Relaxed crystal structures

Cd2Pb2As3P (C2), relaxed in r2SCAN+rVV10:
{"group": "C2", "cell": {"a": 13.646, "b": 6.156, "c": 6.116, "beta": 116.35}, "sites": [["Cd", "4c", 0.1197, 0, 0.8574], ["Pb", "4c", 0.1251, 0.489, 0.3762], ["As", "2a", 0, 0.7518, 0], ["As", "4c", 0.2501, 0.7391, 0.7639], ["P", "2b", 0, 0.2429, 0.5]]}

Pb3As2 (R-3m), no spin, relaxed in r2SCAN+rVV10:
{"group": "R-3m", "cell": {"a": 4.279, "c": 27.095}, "sites": [["Pb", "3a", 0, 0, 0], ["Pb", "6c", 0, 0, 0.2137], ["As", "6c", 0, 0, 0.3996]]}

Cd2Pb2Sb3P (C2), relaxed in r2SCAN+rVV10:
{"group": "C2", "cell": {"a": 14.293, "b": 6.486, "c": 6.396, "beta": 115.71}, "sites": [["Cd", "4c", 0.1129, 0, 0.8362], ["Pb", "4c", 0.123, 0.4638, 0.3826], ["Sb", "2a", 0, 0.7383, 0], ["Sb", "4c", 0.2489, 0.7228, 0.7726], ["P", "2b", 0, 0.2319, 0.5]]}
